Relaxed structures from a DFT study of Al substituting for Sc at the Σ11 (113)[1-10] symmetric tilt grain boundary in L12 Al3Sc

They can include metastable forms and reference structures, such as a clean host or a free molecule. Learned potentials proposed many of the starting structures, and made any amorphous part.

A slab (133 Al and 43 Sc atoms), relaxed in r2SCAN with the first 24 atoms held:
176
Lattice="11.5587 0 0 -2.8897 9.5839 0 0 0 39.16" pbc="T T F"
Sc -1.445 7.403 18.724
Sc 4.334 7.403 18.724
Al -0.007 2.579 18.839
Al 2.896 2.579 18.839
Al 5.773 2.579 18.839
Al 8.675 2.579 18.839
Al 1.444 7.412 18.81
Al 7.224 7.412 18.81
Al 4.334 4.71 20.189
Al 10.114 4.71 20.189
Sc 1.444 4.84 20.193
Sc 7.224 4.84 20.193
Al 0.034 9.574 20.193
Al 2.855 9.574 20.193
Al 5.814 9.574 20.193
Al 8.635 9.574 20.193
Al -0.008 2.581 21.546
Al 2.897 2.581 21.546
Al 5.772 2.581 21.546
Al 8.677 2.581 21.546
Al 1.444 7.412 21.581
Al 7.224 7.412 21.581
Sc -1.445 7.401 21.663
Sc 4.334 7.401 21.663
Sc 1.445 4.728 6.496
Sc 7.224 4.728 6.496
Al -1.444 4.983 6.549
Al 4.335 4.983 6.549
Al 0.081 9.555 6.59
Al 2.808 9.556 6.589
Al 5.861 9.555 6.59
Al 8.588 9.556 6.589
Al 1.444 2.104 7.559
Al 7.224 2.104 7.559
Al 0.025 6.991 7.623
Al 2.864 6.991 7.622
Al 5.805 6.991 7.623
Al 8.644 6.991 7.622
Sc 4.334 2.244 7.658
Sc 10.114 2.244 7.658
Al -0.001 4.364 8.935
Al 2.89 4.364 8.937
Al 5.778 4.364 8.935
Al 8.669 4.364 8.937
Sc -1.445 9.121 8.988
Sc 4.334 9.121 8.987
Al 1.445 9.154 8.992
Al 7.224 9.154 8.992
Al 2.877 1.758 10.149
Al 8.657 1.758 10.149
Al -1.445 6.513 10.122
Al 4.334 6.513 10.122
Al 0.012 1.758 10.15
Al 5.791 1.758 10.15
Sc 1.445 6.519 10.216
Sc 7.224 6.519 10.216
Al 1.445 3.928 11.432
Sc 4.335 3.928 11.419
Al 7.224 3.927 11.432
Sc 10.114 3.928 11.419
Al -0.005 8.705 11.428
Al 2.896 8.705 11.428
Al 5.774 8.705 11.428
Al 8.675 8.705 11.428
Sc 1.445 1.318 12.644
Al 4.334 1.313 12.64
Sc 7.224 1.318 12.644
Al 10.114 1.312 12.64
Al -0.006 6.098 12.665
Al 2.896 6.099 12.665
Al 5.773 6.098 12.665
Al 8.675 6.099 12.665
Al -0.004 3.491 13.894
Al 2.893 3.491 13.894
Al 5.775 3.491 13.894
Al 8.673 3.491 13.894
Al -1.445 8.283 13.895
Sc 1.444 8.287 13.885
Al 4.334 8.283 13.895
Sc 7.224 8.287 13.885
Al 0.001 0.883 15.119
Al 2.887 0.882 15.119
Al 5.78 0.883 15.119
Al 8.666 0.883 15.119
Al 1.445 5.669 15.14
Al 7.224 5.669 15.141
Sc -1.445 5.663 15.162
Sc 4.335 5.663 15.162
Al 2.886 7.85 16.342
Al 5.781 7.85 16.343
Al 8.666 7.85 16.343
Al 0.002 7.85 16.342
Sc 1.445 3.052 16.358
Al 4.334 3.052 16.385
Sc 7.224 3.052 16.358
Al 10.114 3.052 16.385
Sc 4.333 0.418 17.576
Sc 10.113 0.418 17.575
Al 1.445 0.47 17.633
Al 7.224 0.47 17.633
Al 0.01 5.196 17.64
Al 2.88 5.196 17.641
Al 5.788 5.196 17.64
Al 8.659 5.196 17.641
Al 0.009 5.197 22.747
Al 2.879 5.198 22.746
Al 5.789 5.197 22.746
Al 8.658 5.198 22.746
Sc 4.334 0.418 22.805
Sc 10.114 0.42 22.808
Al 1.444 0.471 22.754
Al 7.224 0.47 22.754
Sc 1.443 3.053 24.022
Al 4.334 3.053 24.003
Sc 7.225 3.052 24.022
Al 10.115 3.054 24.007
Al 5.78 7.853 24.049
Al 8.666 7.853 24.049
Al 0 7.854 24.052
Al 2.888 7.853 24.051
Sc -1.445 5.668 25.232
Al 1.442 5.674 25.233
Sc 4.333 5.666 25.233
Al 7.226 5.674 25.23
Al 0.002 0.881 25.26
Al 2.884 0.878 25.259
Al 5.783 0.877 25.258
Al 8.668 0.881 25.259
Al -0.002 3.495 26.496
Al 2.881 3.495 26.49
Al 5.785 3.494 26.488
Al 8.672 3.494 26.494
Al -1.444 8.278 26.519
Sc 1.443 8.293 26.517
Al 4.333 8.282 26.515
Sc 7.225 8.292 26.511
Sc 1.442 1.32 27.72
Al 4.333 1.317 27.724
Sc 7.227 1.322 27.716
Al 10.115 1.323 27.726
Al 0.003 6.091 27.728
Al 2.878 6.091 27.72
Al 5.787 6.091 27.715
Al 8.669 6.091 27.723
Sc 4.333 3.912 28.919
Al 1.446 3.908 29.033
Al 7.221 3.9 29.027
Sc 10.113 3.904 28.979
Al 0.01 8.743 29.002
Al 2.88 8.741 28.999
Al 5.789 8.731 28.989
Al 8.659 8.734 28.994
Al 4.331 6.541 30.146
Al 0.009 1.744 30.219
Al 5.798 1.743 30.202
Al 8.655 1.74 30.218
Al 2.87 1.75 30.204
Al -1.442 6.546 30.164
Sc 1.444 6.531 30.178
Sc 7.224 6.509 30.165
Al 5.753 4.348 31.502
Al 2.914 4.368 31.507
Sc -1.465 9.191 31.481
Sc 4.359 9.168 31.463
Al 0.016 4.37 31.572
Al 8.643 4.354 31.568
Al 1.451 9.135 31.631
Al 7.223 9.06 31.583
Al 4.327 2.174 32.528
Al 1.496 2.326 32.629
Al 7.166 2.302 32.627
Al 2.999 6.92 32.569
Al 5.687 6.888 32.56
Al 8.748 6.926 32.565
Al -0.091 6.959 32.58
Sc 10.112 2.086 32.661

A slab (133 Al and 43 Sc atoms), relaxed in r2SCAN with the first 24 atoms held:
176
Lattice="11.5587 0 0 -2.8897 9.5839 0 0 0 39.16" pbc="T T F"
Sc -1.445 7.403 18.724
Sc 4.334 7.403 18.724
Al -0.007 2.579 18.839
Al 2.896 2.579 18.839
Al 5.773 2.579 18.839
Al 8.675 2.579 18.839
Al 1.444 7.412 18.81
Al 7.224 7.412 18.81
Al 4.334 4.71 20.189
Al 10.114 4.71 20.189
Sc 1.444 4.84 20.193
Sc 7.224 4.84 20.193
Al 0.034 9.574 20.193
Al 2.855 9.574 20.193
Al 5.814 9.574 20.193
Al 8.635 9.574 20.193
Al -0.008 2.581 21.546
Al 2.897 2.581 21.546
Al 5.772 2.581 21.546
Al 8.677 2.581 21.546
Al 1.444 7.412 21.581
Al 7.224 7.412 21.581
Sc -1.445 7.401 21.663
Sc 4.334 7.401 21.663
Al 4.329 5.202 6.435
Sc 7.216 4.747 6.498
Sc 1.447 4.759 6.499
Al -1.443 5.014 6.519
Al 11.497 0.047 6.618
Al 8.718 0.062 6.614
Al 3.041 0.18 6.723
Al 5.643 0.171 6.713
Al 4.369 2.653 6.853
Al 0.027 7.009 7.629
Al 2.824 7.034 7.642
Al 5.831 7.048 7.599
Al 8.66 7.021 7.579
Al 1.502 2.172 7.679
Al 7.174 2.164 7.68
Sc 10.113 2.294 7.663
Al 2.947 4.32 8.897
Al 5.731 4.318 8.901
Al 0.002 4.391 8.932
Al 8.663 4.393 8.929
Sc -1.457 9.128 9.006
Sc 4.349 9.11 9.005
Al 1.444 9.158 9.04
Al 7.226 9.205 9.019
Al 2.921 1.755 10.108
Al 5.753 1.752 10.108
Al -1.443 6.524 10.136
Al 4.334 6.494 10.114
Al 0.015 1.767 10.168
Al 8.653 1.764 10.166
Sc 1.449 6.511 10.215
Sc 7.222 6.541 10.188
Al 1.457 3.916 11.418
Sc 4.338 3.924 11.427
Al 7.214 3.923 11.417
Sc 10.112 3.932 11.404
Al -0.009 8.707 11.434
Al 2.899 8.704 11.43
Al 5.778 8.713 11.435
Al 8.677 8.714 11.439
Al 4.336 1.314 12.642
Al 10.114 1.317 12.645
Sc 1.445 1.318 12.656
Sc 7.226 1.315 12.655
Al -0.007 6.098 12.666
Al 2.898 6.096 12.659
Al 5.778 6.098 12.652
Al 8.674 6.102 12.66
Al -0.005 3.494 13.892
Al 2.894 3.487 13.892
Al 5.78 3.488 13.891
Al 8.673 3.494 13.891
Al -1.445 8.283 13.897
Sc 1.445 8.288 13.88
Al 4.335 8.281 13.895
Sc 7.225 8.286 13.885
Al 0.002 0.885 15.121
Al 2.888 0.883 15.122
Al 5.781 0.882 15.121
Al 8.667 0.883 15.121
Al 1.444 5.67 15.139
Al 7.226 5.668 15.14
Sc -1.445 5.665 15.165
Sc 4.336 5.659 15.155
Al 2.889 7.849 16.34
Al 5.781 7.848 16.342
Al 0.002 7.852 16.342
Al 8.666 7.851 16.344
Sc 1.446 3.055 16.357
Al 4.336 3.05 16.385
Sc 7.224 3.053 16.357
Al 10.114 3.052 16.384
Sc 4.335 0.417 17.578
Sc 10.113 0.418 17.575
Al 1.444 0.471 17.633
Al 7.225 0.47 17.633
Al 0.009 5.195 17.641
Al 2.881 5.196 17.64
Al 5.789 5.196 17.639
Al 8.659 5.196 17.641
Al 0.01 5.197 22.746
Al 2.88 5.197 22.745
Al 5.789 5.197 22.746
Al 8.659 5.197 22.745
Sc 4.334 0.42 22.807
Sc 10.114 0.42 22.807
Al 1.445 0.47 22.753
Al 7.224 0.47 22.754
Sc 1.445 3.052 24.02
Al 4.335 3.053 24.007
Sc 7.224 3.052 24.02
Al 10.114 3.053 24.006
Al 2.888 7.854 24.05
Al 0.001 7.855 24.05
Al 5.78 7.854 24.05
Al 8.667 7.854 24.05
Sc -1.445 5.668 25.232
Al 1.445 5.674 25.228
Sc 4.335 5.668 25.231
Al 7.224 5.674 25.229
Al 0.004 0.88 25.263
Al 2.886 0.88 25.264
Al 5.783 0.88 25.263
Al 8.665 0.88 25.263
Al 0.005 3.494 26.49
Al 2.885 3.494 26.49
Al 5.784 3.494 26.49
Al 8.665 3.494 26.49
Al -1.444 8.279 26.523
Sc 1.445 8.291 26.511
Al 4.335 8.279 26.523
Sc 7.224 8.291 26.511
Sc 1.445 1.319 27.739
Al 4.334 1.32 27.719
Sc 7.224 1.318 27.739
Al 10.114 1.32 27.719
Al 0.007 6.089 27.718
Al 2.883 6.089 27.717
Al 5.787 6.089 27.718
Al 8.663 6.089 27.717
Sc 4.334 3.908 28.937
Sc 10.114 3.908 28.937
Al 1.445 3.902 29.03
Al 7.224 3.902 29.03
Al 0.012 8.73 29.002
Al 2.877 8.73 29.004
Al 5.792 8.73 29.002
Al 8.656 8.73 29.004
Al 0 1.754 30.218
Al 2.889 1.753 30.219
Al 5.779 1.754 30.218
Al 8.669 1.753 30.219
Al -1.445 6.541 30.157
Sc 1.445 6.51 30.168
Al 4.335 6.541 30.157
Sc 7.224 6.51 30.167
Al -0.025 4.38 31.531
Al 2.914 4.381 31.531
Al 5.755 4.38 31.531
Al 8.693 4.381 31.531
Sc -1.445 9.216 31.492
Sc 4.334 9.216 31.492
Al 1.445 9.075 31.6
Al 7.224 9.075 31.6
Al 1.445 2.371 32.603
Al 7.224 2.37 32.603
Al -0.084 6.944 32.563
Al 2.973 6.943 32.561
Al 5.696 6.944 32.562
Al 8.752 6.943 32.561
Sc 4.334 2.117 32.659
Sc 10.114 2.117 32.659

A slab (133 Al and 43 Sc atoms), relaxed in r2SCAN with the first 24 atoms held:
176
Lattice="11.5587 0 0 -2.8897 9.5839 0 0 0 39.16" pbc="T T F"
Sc -1.445 7.403 18.724
Sc 4.334 7.403 18.724
Al -0.007 2.579 18.839
Al 2.896 2.579 18.839
Al 5.773 2.579 18.839
Al 8.675 2.579 18.839
Al 1.444 7.412 18.81
Al 7.224 7.412 18.81
Al 4.334 4.71 20.189
Al 10.114 4.71 20.189
Sc 1.444 4.84 20.193
Sc 7.224 4.84 20.193
Al 0.034 9.574 20.193
Al 2.855 9.574 20.193
Al 5.814 9.574 20.193
Al 8.635 9.574 20.193
Al -0.008 2.581 21.546
Al 2.897 2.581 21.546
Al 5.772 2.581 21.546
Al 8.677 2.581 21.546
Al 1.444 7.412 21.581
Al 7.224 7.412 21.581
Sc -1.445 7.401 21.663
Sc 4.334 7.401 21.663
Sc 1.444 4.727 6.496
Sc 7.223 4.727 6.496
Al -1.445 4.982 6.549
Al 4.334 4.982 6.549
Al 0.081 9.554 6.59
Al 2.807 9.556 6.589
Al 5.86 9.554 6.59
Al 8.587 9.556 6.589
Al 1.444 2.103 7.559
Al 7.223 2.103 7.559
Al 0.025 6.991 7.623
Al 2.864 6.99 7.622
Al 5.804 6.991 7.623
Al 8.643 6.99 7.622
Sc 4.334 2.243 7.658
Sc 10.113 2.243 7.658
Al -0.002 4.363 8.935
Al 2.89 4.363 8.937
Al 5.778 4.363 8.935
Al 8.669 4.364 8.937
Sc -1.445 9.121 8.987
Sc 4.334 9.121 8.987
Al 1.444 9.153 8.992
Al 7.224 9.153 8.992
Al 2.877 1.758 10.149
Al 8.656 1.758 10.149
Al -1.445 6.512 10.123
Al 4.334 6.512 10.123
Al 0.011 1.758 10.15
Al 5.791 1.758 10.15
Sc 1.444 6.519 10.216
Sc 7.223 6.519 10.216
Al 1.444 3.927 11.432
Sc 4.334 3.927 11.419
Al 7.224 3.927 11.433
Sc 10.113 3.928 11.42
Al -0.006 8.704 11.428
Al 2.896 8.704 11.428
Al 5.774 8.704 11.428
Al 8.675 8.705 11.428
Sc 1.444 1.317 12.644
Al 4.334 1.312 12.64
Sc 7.224 1.318 12.644
Al 10.113 1.312 12.64
Al -0.006 6.098 12.665
Al 2.895 6.098 12.666
Al 5.773 6.098 12.665
Al 8.675 6.098 12.666
Al -0.004 3.491 13.894
Al 2.893 3.49 13.894
Al 5.775 3.491 13.894
Al 8.672 3.491 13.894
Al -1.445 8.283 13.896
Sc 1.444 8.287 13.885
Al 4.334 8.283 13.896
Sc 7.223 8.287 13.885
Al 0.001 0.883 15.119
Al 2.887 0.882 15.119
Al 5.78 0.883 15.119
Al 8.666 0.882 15.119
Al 1.444 5.669 15.14
Al 7.224 5.669 15.14
Sc -1.445 5.662 15.163
Sc 4.334 5.662 15.163
Al 0.002 7.849 16.343
Al 2.886 7.85 16.343
Al 5.781 7.85 16.343
Al 8.666 7.85 16.343
Sc 1.445 3.052 16.357
Al 4.334 3.052 16.385
Sc 7.224 3.052 16.358
Al 10.114 3.052 16.386
Sc 4.334 0.418 17.576
Sc 10.113 0.419 17.576
Al 1.444 0.47 17.633
Al 7.224 0.47 17.634
Al 0.009 5.195 17.64
Al 2.879 5.196 17.641
Al 5.788 5.196 17.64
Al 8.659 5.196 17.641
Al 0.011 5.197 22.744
Al 2.879 5.197 22.745
Al 5.787 5.198 22.748
Al 8.659 5.199 22.747
Sc 4.334 0.418 22.802
Sc 10.114 0.417 22.808
Al 1.446 0.469 22.752
Al 7.222 0.471 22.758
Sc 1.445 3.053 24.021
Al 4.335 3.052 24.005
Sc 7.223 3.059 24.033
Al 10.114 3.055 24.004
Al 8.671 7.85 24.049
Al 5.776 7.85 24.049
Al 0.003 7.852 24.051
Al 2.885 7.851 24.052
Sc -1.446 5.669 25.235
Al 1.445 5.672 25.234
Sc 4.336 5.668 25.237
Al 7.224 5.68 25.241
Al 0.008 0.881 25.258
Al 2.889 0.877 25.262
Al 5.778 0.877 25.262
Al 8.661 0.882 25.259
Al 0.005 3.493 26.484
Al 2.886 3.494 26.487
Al 5.785 3.498 26.5
Al 8.662 3.496 26.498
Al -1.453 8.274 26.53
Sc 1.444 8.282 26.528
Al 4.341 8.274 26.528
Sc 7.223 8.301 26.477
Sc 1.445 1.319 27.736
Al 4.333 1.312 27.713
Sc 7.222 1.316 27.729
Al 10.112 1.302 27.706
Al 0.002 6.08 27.727
Al 2.889 6.085 27.727
Al 5.808 6.105 27.768
Al 8.638 6.099 27.767
Sc 4.31 3.888 28.931
Sc 10.137 3.871 28.924
Al 1.445 3.902 29.035
Al 7.224 3.918 29.033
Al 0.002 8.725 29.014
Al 2.889 8.726 29.017
Al 5.81 8.687 29.011
Al 8.63 8.683 29.011
Al 0.006 1.737 30.216
Al 2.887 1.74 30.221
Al 5.774 1.757 30.207
Al 8.664 1.754 30.204
Al 7.217 6.426 30.188
Al -1.507 6.521 30.157
Sc 1.444 6.506 30.179
Al 4.392 6.535 30.16
Al 7.221 9.053 31.446
Al -0.016 4.366 31.528
Al 2.9 4.374 31.537
Al 5.748 4.404 31.496
Al 8.697 4.397 31.487
Sc -1.435 9.221 31.511
Sc 4.322 9.256 31.511
Al 1.445 9.047 31.62
Al -0.18 6.895 32.548
Al 3.068 6.916 32.543
Sc 10.108 2.099 32.641
Al 1.442 2.343 32.603
Al 7.224 2.42 32.59
Al 5.837 6.946 32.556
Al 8.597 6.928 32.555
Sc 4.336 2.116 32.652

A slab (132 Al and 44 Sc atoms), relaxed in r2SCAN with the first 24 atoms held:
176
Lattice="11.5587 0 0 -2.8897 9.5839 0 0 0 39.16" pbc="T T F"
Sc -1.445 7.403 18.724
Sc 4.334 7.403 18.724
Al -0.007 2.579 18.839
Al 2.896 2.579 18.839
Al 5.773 2.579 18.839
Al 8.675 2.579 18.839
Al 1.444 7.412 18.81
Al 7.224 7.412 18.81
Al 4.334 4.71 20.189
Al 10.114 4.71 20.189
Sc 1.444 4.84 20.193
Sc 7.224 4.84 20.193
Al 0.034 9.574 20.193
Al 2.855 9.574 20.193
Al 5.814 9.574 20.193
Al 8.635 9.574 20.193
Al -0.008 2.581 21.546
Al 2.897 2.581 21.546
Al 5.772 2.581 21.546
Al 8.677 2.581 21.546
Al 1.444 7.412 21.581
Al 7.224 7.412 21.581
Sc -1.445 7.401 21.663
Sc 4.334 7.401 21.663
Sc 1.447 4.728 6.496
Sc 7.226 4.728 6.496
Al -1.442 4.982 6.549
Al 4.337 4.982 6.549
Al 0.083 9.555 6.59
Al 2.81 9.556 6.589
Al 5.862 9.555 6.59
Al 8.589 9.556 6.589
Al 1.446 2.103 7.559
Al 7.226 2.103 7.559
Al 0.027 6.991 7.623
Al 2.866 6.991 7.622
Al 5.807 6.991 7.623
Al 8.646 6.991 7.622
Sc 4.336 2.244 7.658
Sc 10.116 2.244 7.658
Al 0.001 4.363 8.935
Al 2.892 4.364 8.937
Al 5.78 4.363 8.935
Al 8.671 4.364 8.937
Sc -1.443 9.121 8.988
Sc 4.336 9.121 8.988
Al 1.447 9.153 8.992
Al 7.226 9.153 8.992
Al 2.879 1.758 10.149
Al 8.658 1.758 10.149
Al -1.443 6.512 10.122
Al 4.336 6.512 10.122
Al 0.014 1.758 10.15
Al 5.793 1.758 10.15
Sc 1.446 6.519 10.216
Sc 7.226 6.519 10.216
Al 1.446 3.927 11.432
Sc 4.336 3.928 11.419
Al 7.226 3.927 11.432
Sc 10.115 3.928 11.419
Al -0.004 8.705 11.428
Al 2.898 8.705 11.428
Al 5.775 8.705 11.428
Al 8.677 8.705 11.428
Sc 1.446 1.318 12.644
Al 4.336 1.312 12.64
Sc 7.225 1.318 12.644
Al 10.115 1.312 12.64
Al -0.004 6.098 12.665
Al 2.897 6.098 12.666
Al 5.775 6.098 12.665
Al 8.676 6.098 12.666
Al -0.003 3.491 13.894
Al 2.894 3.491 13.894
Al 5.777 3.491 13.894
Al 8.674 3.491 13.894
Al -1.444 8.283 13.896
Sc 1.446 8.287 13.885
Al 4.335 8.283 13.896
Sc 7.225 8.287 13.885
Al 0.002 0.883 15.119
Al 2.888 0.882 15.119
Al 5.782 0.883 15.119
Al 8.667 0.882 15.119
Al 1.446 5.669 15.141
Al 7.225 5.669 15.141
Sc -1.444 5.663 15.162
Sc 4.335 5.663 15.162
Al 0.003 7.85 16.343
Al 2.887 7.85 16.342
Al 5.782 7.85 16.343
Al 8.666 7.85 16.342
Sc 1.445 3.052 16.358
Al 4.335 3.052 16.385
Sc 7.225 3.052 16.358
Al 10.114 3.052 16.385
Sc 4.334 0.418 17.575
Sc 10.114 0.418 17.575
Al 1.445 0.47 17.633
Al 7.224 0.47 17.633
Al 0.01 5.196 17.64
Al 2.88 5.196 17.641
Al 5.789 5.196 17.64
Al 8.659 5.196 17.641
Al 0.01 5.197 22.746
Al 2.88 5.197 22.745
Al 5.789 5.197 22.746
Al 8.659 5.197 22.745
Sc 4.335 0.42 22.807
Sc 10.114 0.42 22.807
Al 1.445 0.47 22.754
Al 7.224 0.47 22.754
Sc 1.445 3.052 24.021
Al 4.335 3.053 24.007
Sc 7.224 3.052 24.02
Al 10.114 3.053 24.007
Al 0.001 7.854 24.051
Al 2.888 7.854 24.05
Al 5.78 7.854 24.05
Al 8.668 7.854 24.05
Sc -1.445 5.668 25.232
Al 1.445 5.674 25.229
Sc 4.335 5.668 25.232
Al 7.224 5.674 25.228
Al 0.004 0.88 25.263
Al 2.886 0.88 25.264
Al 5.783 0.88 25.263
Al 8.666 0.88 25.264
Al 0.005 3.493 26.49
Al 2.885 3.493 26.49
Al 5.785 3.493 26.49
Al 8.665 3.493 26.49
Al -1.444 8.278 26.523
Sc 1.445 8.291 26.511
Al 4.335 8.278 26.523
Sc 7.224 8.291 26.511
Sc 1.445 1.318 27.739
Al 4.335 1.319 27.72
Sc 7.225 1.318 27.74
Al 10.114 1.319 27.719
Al 0.008 6.089 27.718
Al 2.884 6.089 27.717
Al 5.787 6.089 27.718
Al 8.663 6.089 27.718
Sc 4.335 3.908 28.938
Sc 10.114 3.908 28.937
Al 1.445 3.902 29.031
Al 7.224 3.902 29.032
Al 0.013 8.73 29.003
Al 2.877 8.73 29.004
Al 5.792 8.73 29.003
Al 8.657 8.73 29.004
Al 0 1.753 30.218
Al 2.89 1.753 30.22
Al 5.779 1.753 30.218
Al 8.669 1.753 30.219
Al -1.444 6.541 30.157
Sc 1.446 6.508 30.168
Al 4.335 6.541 30.157
Sc 7.225 6.509 30.168
Al -0.024 4.38 31.532
Al 2.915 4.38 31.532
Al 5.755 4.379 31.532
Al 8.694 4.38 31.532
Sc -1.445 9.215 31.493
Sc 4.335 9.216 31.493
Al 1.445 9.073 31.6
Al 7.224 9.074 31.6
Al 1.446 2.369 32.604
Al 7.225 2.37 32.605
Al -0.084 6.943 32.562
Al 2.974 6.942 32.56
Al 5.696 6.944 32.563
Al 8.753 6.943 32.562
Sc 4.335 2.115 32.66
Sc 10.114 2.116 32.66
